Relaxed structures: P6/mmm HfB2(0001) on P-3m1 BaMg2Sb2(0001)

7 cells of HfB2(0001) on 3 of BaMg2Sb2(0001), with [1-540] along [1-100]; the film is strained by −0.2% and −0.2% in the plane and +0.4% along its normal. The learned potential PET-MAD placed the film on the substrate, for up to three pairs of terminations. DFT then relaxed up to 6 Å on each side of the interface, with the rest of the substrate held and the rest of the film rigid, and the same atoms of each slab alone.

The interface (56 B, 9 Ba, 28 Hf, 18 Mg and 18 Sb atoms), relaxed in r2SCAN+rVV10:
129
Lattice="0 8.2721 0 -7.1638 -4.136 0 0 0 50.4" pbc="T T F"
Mg -4.78 -2.755 7.099
Mg -2.392 1.381 7.099
Mg -0.004 5.517 7.099
Sb -2.39 -1.378 7.633
Sb -4.778 2.758 7.633
Sb -0.002 2.758 7.633
Ba -7.162 -4.133 9.937
Ba -4.774 0.003 9.937
Ba -2.387 4.139 9.937
Sb -4.776 -2.757 12.12
Sb -2.388 1.379 12.12
Sb 0 5.515 12.12
Mg -2.388 -1.379 12.997
Mg -4.776 2.757 12.997
Mg 0 2.757 12.997
Mg -4.776 -2.757 15.015
Mg -2.388 1.379 15.015
Mg 0 5.515 15.015
Sb -2.388 -1.379 15.893
Sb -4.776 2.757 15.893
Sb 0 2.757 15.893
Ba -4.776 0 18.081
Ba 0 0 18.081
Ba -2.388 4.136 18.081
Sb -4.776 -2.757 20.269
Sb -2.388 1.379 20.269
Sb 0 5.515 20.269
Mg -2.388 -1.379 21.146
Mg -4.776 2.757 21.146
Mg 0 2.757 21.146
Mg -4.776 -2.757 23.164
Mg -2.388 1.379 23.164
Mg 0 5.515 23.164
Sb -2.388 -1.379 24.042
Sb -4.776 2.757 24.042
Sb 0 2.757 24.042
Ba -0.008 0.018 25.876
Ba -2.395 4.142 26.254
Ba -4.781 0.002 26.516
Mg -7.036 -2.25 28.944
Mg -1.684 -0.866 28.933
Sb -2.863 1.831 28.852
Mg -5.569 3.054 28.906
Sb -0.177 4.787 28.922
Sb -4.098 5.692 28.906
Hf -2.365 4.104 31.201
Hf -3.389 -1.209 31.4
Hf -6.458 -0.627 31.403
Hf -1.339 1.119 31.401
Hf -4.42 1.737 31.38
Hf -5.472 4.709 31.396
Hf -0.304 6.491 31.403
B -2.707 2.347 33.044
B -1.012 2.931 33.045
B -4.066 3.516 33.036
B -0.676 4.694 33.049
B -3.728 5.275 33.047
B -2.031 5.867 33.042
B -6.809 -2.392 33.081
B -5.093 -1.807 33.071
B -1.688 -0.625 33.079
B -4.756 -0.029 33.07
B -3.05 0.567 33.065
B -6.125 1.15 33.065
B -5.776 2.925 33.079
B -7.143 4.105 33.08
Hf -3.393 -1.217 34.8
Hf -6.466 -0.618 34.801
Hf -1.349 1.155 34.802
Hf -4.411 1.744 34.8
Hf -2.369 4.105 34.797
Hf -5.434 4.697 34.804
Hf -0.324 6.464 34.804
B -6.804 -2.394 36.538
B -5.098 -1.803 36.538
B -1.687 -0.622 36.538
B -4.757 -0.031 36.538
B -3.051 0.56 36.538
B -6.121 1.151 36.538
B -2.71 2.333 36.538
B -5.78 2.924 36.538
B -1.004 2.924 36.538
B -4.075 3.514 36.538
B -7.145 4.105 36.538
B -0.663 4.696 36.538
B -3.733 5.287 36.538
B -2.028 5.878 36.538
Hf -3.392 -1.212 38.282
Hf -6.463 -0.622 38.282
Hf -1.346 1.151 38.282
Hf -4.416 1.742 38.282
Hf -2.369 4.105 38.282
Hf -5.439 4.696 38.282
Hf -0.322 6.469 38.282
B -6.803 -2.396 40.004
B -5.098 -1.805 40.004
B -1.687 -0.624 40.004
B -4.757 -0.033 40.004
B -3.051 0.558 40.004
B -6.122 1.149 40.004
B -2.71 2.331 40.004
B -5.78 2.922 40.004
B -1.005 2.921 40.004
B -4.075 3.512 40.004
B -7.145 4.103 40.004
B -0.663 4.694 40.004
B -3.733 5.285 40.004
B -2.028 5.876 40.004
Hf -3.393 -1.215 41.753
Hf -6.463 -0.624 41.753
Hf -1.346 1.149 41.753
Hf -4.417 1.74 41.753
Hf -2.37 4.103 41.753
Hf -5.44 4.694 41.753
Hf -0.323 6.467 41.753
B -6.803 -2.397 43.361
B -5.095 -1.807 43.36
B -1.686 -0.624 43.361
B -4.756 -0.033 43.361
B -3.048 0.556 43.36
B -6.118 1.147 43.36
B -2.709 2.33 43.361
B -5.779 2.921 43.361
B -1.001 2.92 43.36
B -4.072 3.511 43.36
B -7.142 4.102 43.36
B -0.662 4.693 43.361
B -3.732 5.284 43.361
B -2.025 5.874 43.36

The strained slab of P6/mmm HfB2(0001) alone (56 B and 28 Hf atoms), relaxed in r2SCAN+rVV10:
84
Lattice="0 8.2721 0 -7.1638 -4.136 0 0 0 25.6" pbc="T T F"
Hf -3.397 -1.199 6.809
Hf -6.468 -0.608 6.809
Hf -1.351 1.164 6.809
Hf -4.421 1.755 6.809
Hf -2.374 4.119 6.809
Hf -5.444 4.71 6.809
Hf -0.327 6.482 6.809
B -6.807 -2.378 8.489
B -5.104 -1.793 8.489
B -1.69 -0.606 8.489
B -4.76 -0.015 8.489
B -3.058 0.571 8.489
B -6.128 1.162 8.489
B -2.713 2.349 8.489
B -5.784 2.94 8.489
B -1.011 2.934 8.489
B -4.081 3.525 8.489
B -7.151 4.116 8.489
B -0.667 4.712 8.489
B -3.737 5.303 8.489
B -2.034 5.889 8.489
Hf -3.397 -1.199 10.23
Hf -6.468 -0.608 10.23
Hf -1.351 1.164 10.23
Hf -4.421 1.755 10.23
Hf -2.374 4.119 10.23
Hf -5.444 4.71 10.23
Hf -0.327 6.482 10.23
B -6.809 -2.381 11.967
B -5.103 -1.79 11.967
B -1.692 -0.608 11.967
B -4.762 -0.017 11.967
B -3.056 0.573 11.967
B -6.126 1.164 11.967
B -2.715 2.346 11.967
B -5.785 2.937 11.967
B -1.009 2.937 11.967
B -4.08 3.528 11.967
B -7.15 4.119 11.967
B -0.668 4.71 11.967
B -3.738 5.3 11.967
B -2.033 5.891 11.967
Hf -3.397 -1.199 13.711
Hf -6.468 -0.608 13.711
Hf -1.351 1.164 13.711
Hf -4.421 1.755 13.711
Hf -2.374 4.119 13.711
Hf -5.444 4.71 13.711
Hf -0.327 6.482 13.711
B -6.809 -2.383 15.433
B -5.103 -1.792 15.433
B -1.692 -0.61 15.433
B -4.762 -0.019 15.433
B -3.056 0.571 15.433
B -6.127 1.162 15.433
B -2.715 2.344 15.433
B -5.785 2.935 15.433
B -1.01 2.935 15.433
B -4.08 3.526 15.433
B -7.15 4.116 15.433
B -0.668 4.707 15.433
B -3.738 5.298 15.433
B -2.033 5.889 15.433
Hf -3.398 -1.201 17.182
Hf -6.468 -0.61 17.182
Hf -1.351 1.162 17.182
Hf -4.422 1.753 17.182
Hf -2.375 4.117 17.182
Hf -5.445 4.707 17.182
Hf -0.328 6.48 17.182
B -6.808 -2.384 18.79
B -5.1 -1.794 18.789
B -1.691 -0.611 18.79
B -4.761 -0.02 18.79
B -3.053 0.57 18.789
B -6.123 1.161 18.789
B -2.714 2.343 18.79
B -5.784 2.934 18.79
B -1.006 2.933 18.789
B -4.077 3.524 18.789
B -7.147 4.115 18.789
B -0.667 4.707 18.79
B -3.737 5.298 18.79
B -2.03 5.888 18.789

The interface (56 B, 9 Ba, 28 Hf, 18 Mg and 18 Sb atoms), relaxed in r2SCAN+rVV10:
129
Lattice="0 8.2721 0 -7.1638 -4.136 0 0 0 50.4" pbc="T T F"
Mg -4.78 -2.755 7.135
Mg -2.392 1.381 7.135
Mg -0.004 5.517 7.135
Sb -2.39 -1.378 7.668
Sb -4.778 2.758 7.668
Sb -0.002 2.758 7.668
Ba -7.162 -4.133 9.973
Ba -4.774 0.003 9.973
Ba -2.387 4.139 9.973
Sb -4.776 -2.757 12.155
Sb -2.388 1.379 12.155
Sb 0 5.515 12.155
Mg -2.388 -1.379 13.033
Mg -4.776 2.757 13.033
Mg 0 2.757 13.033
Mg -4.776 -2.757 15.051
Mg -2.388 1.379 15.051
Mg 0 5.515 15.051
Sb -2.388 -1.379 15.928
Sb -4.776 2.757 15.928
Sb 0 2.757 15.928
Ba -4.776 0 18.116
Ba 0 0 18.116
Ba -2.388 4.136 18.116
Sb -4.776 -2.757 20.304
Sb -2.388 1.379 20.304
Sb 0 5.515 20.304
Mg -2.388 -1.379 21.182
Mg -4.776 2.757 21.182
Mg 0 2.757 21.182
Mg -4.776 -2.757 23.2
Mg -2.388 1.379 23.2
Mg 0 5.515 23.2
Sb -2.388 -1.379 24.077
Sb -4.776 2.757 24.077
Sb 0 2.757 24.077
Ba -0.012 0.133 26.229
Ba -4.679 -0.032 26.278
Ba -2.471 4.104 26.254
Sb -0.039 5.584 27.788
Sb -4.858 -2.758 28.821
Sb -2.229 1.455 28.8
Mg -7.129 -0.946 29.143
Mg -5.013 2.553 29.142
Mg -2.171 6.548 29.49
B -5.75 -2.982 31.156
B -2.001 -0.038 31.212
B -1.65 1.752 31.158
B -3.038 2.926 31.223
B -6.09 3.475 31.248
B -0.963 5.265 31.248
B -4.032 5.888 31.16
B -7.097 -1.782 31.315
B -3.706 -0.595 31.274
B -6.746 -0.036 31.29
B -5.059 0.555 31.25
B -4.739 2.324 31.339
B -2.65 4.682 31.259
B -0.61 7.051 31.258
Hf -5.394 -1.216 32.937
Hf -0.29 0.557 32.887
Hf -3.359 1.144 32.933
Hf -6.437 1.727 32.941
Hf -1.318 3.504 32.924
Hf -4.386 4.112 32.919
Hf -2.34 6.459 32.938
B -5.749 -2.988 34.656
B -7.113 -1.812 34.666
B -3.699 -0.622 34.673
B -6.772 -0.036 34.667
B -1.994 -0.038 34.659
B -5.065 0.556 34.663
B -1.653 1.738 34.657
B -4.726 2.334 34.669
B -3.022 2.918 34.661
B -6.091 3.509 34.661
B -2.676 4.692 34.672
B -0.974 5.282 34.665
B -4.039 5.871 34.657
B -0.629 7.059 34.667
Hf -5.407 -1.217 36.395
Hf -0.289 0.555 36.395
Hf -3.36 1.146 36.395
Hf -6.43 1.737 36.395
Hf -1.313 3.51 36.395
Hf -4.383 4.101 36.395
Hf -2.336 6.464 36.395
B -5.748 -2.99 38.139
B -7.112 -1.808 38.139
B -3.701 -0.626 38.139
B -6.771 -0.035 38.139
B -1.995 -0.035 38.139
B -5.065 0.555 38.139
B -1.654 1.737 38.139
B -4.724 2.328 38.139
B -3.019 2.919 38.139
B -6.089 3.51 38.139
B -2.678 4.691 38.139
B -0.972 5.282 38.139
B -4.042 5.873 38.139
B -0.631 7.055 38.139
Hf -5.408 -1.217 39.877
Hf -0.291 0.555 39.877
Hf -3.361 1.146 39.877
Hf -6.431 1.737 39.877
Hf -1.314 3.51 39.877
Hf -4.385 4.101 39.877
Hf -2.338 6.464 39.877
B -5.75 -2.991 41.583
B -7.115 -1.81 41.583
B -3.703 -0.628 41.583
B -6.773 -0.037 41.583
B -1.998 -0.037 41.583
B -5.068 0.554 41.583
B -1.656 1.736 41.583
B -4.726 2.327 41.583
B -3.021 2.917 41.583
B -6.091 3.508 41.583
B -2.68 4.69 41.583
B -0.974 5.28 41.583
B -4.045 5.871 41.583
B -0.633 7.053 41.583
Hf -5.408 -1.216 43.296
Hf -0.291 0.557 43.296
Hf -3.361 1.148 43.296
Hf -6.431 1.738 43.296
Hf -1.314 3.511 43.296
Hf -4.384 4.102 43.296
Hf -2.337 6.465 43.296

The strained slab of P6/mmm HfB2(0001) alone (56 B and 28 Hf atoms), relaxed in r2SCAN+rVV10:
84
Lattice="0 8.2721 0 -7.1638 -4.136 0 0 0 25.6" pbc="T T F"
B -5.74 -2.954 6.755
B -7.11 -1.775 6.755
B -3.693 -0.59 6.755
B -6.763 0 6.754
B -1.993 -0.002 6.755
B -5.063 0.589 6.755
B -1.646 1.773 6.755
B -4.716 2.364 6.755
B -3.017 2.952 6.755
B -6.087 3.543 6.755
B -2.67 4.727 6.755
B -0.97 5.316 6.754
B -4.04 5.907 6.755
B -0.623 7.091 6.755
Hf -5.402 -1.182 8.371
Hf -0.285 0.59 8.371
Hf -3.355 1.181 8.371
Hf -6.425 1.772 8.37
Hf -1.308 3.545 8.371
Hf -4.378 4.135 8.371
Hf -2.332 6.499 8.37
B -5.743 -2.953 10.147
B -7.107 -1.776 10.147
B -3.696 -0.589 10.147
B -6.766 0.002 10.147
B -1.99 -0.003 10.147
B -5.061 0.588 10.147
B -1.649 1.774 10.147
B -4.72 2.365 10.147
B -3.014 2.951 10.147
B -6.084 3.542 10.147
B -2.673 4.729 10.147
B -0.967 5.315 10.147
B -4.037 5.906 10.147
B -0.626 7.092 10.147
Hf -5.402 -1.182 11.889
Hf -0.285 0.59 11.889
Hf -3.355 1.181 11.889
Hf -6.425 1.772 11.889
Hf -1.308 3.545 11.889
Hf -4.378 4.136 11.889
Hf -2.332 6.499 11.889
B -5.743 -2.955 13.634
B -7.107 -1.773 13.634
B -3.696 -0.591 13.634
B -6.766 -0.001 13.634
B -1.99 -0.001 13.634
B -5.061 0.59 13.634
B -1.649 1.772 13.634
B -4.72 2.363 13.634
B -3.014 2.954 13.634
B -6.084 3.545 13.634
B -2.673 4.726 13.634
B -0.967 5.317 13.634
B -4.037 5.908 13.634
B -0.626 7.09 13.634
Hf -5.403 -1.182 15.372
Hf -0.286 0.59 15.372
Hf -3.357 1.181 15.372
Hf -6.427 1.772 15.372
Hf -1.31 3.545 15.372
Hf -4.38 4.136 15.372
Hf -2.333 6.499 15.372
B -5.745 -2.956 17.078
B -7.11 -1.775 17.078
B -3.698 -0.593 17.078
B -6.769 -0.002 17.078
B -1.993 -0.002 17.078
B -5.063 0.588 17.078
B -1.652 1.77 17.078
B -4.722 2.361 17.078
B -3.017 2.952 17.078
B -6.087 3.543 17.078
B -2.675 4.725 17.078
B -0.97 5.315 17.078
B -4.04 5.906 17.078
B -0.628 7.088 17.078
Hf -5.403 -1.181 18.791
Hf -0.286 0.592 18.791
Hf -3.356 1.182 18.791
Hf -6.426 1.773 18.791
Hf -1.309 3.546 18.791
Hf -4.38 4.137 18.791
Hf -2.333 6.5 18.791
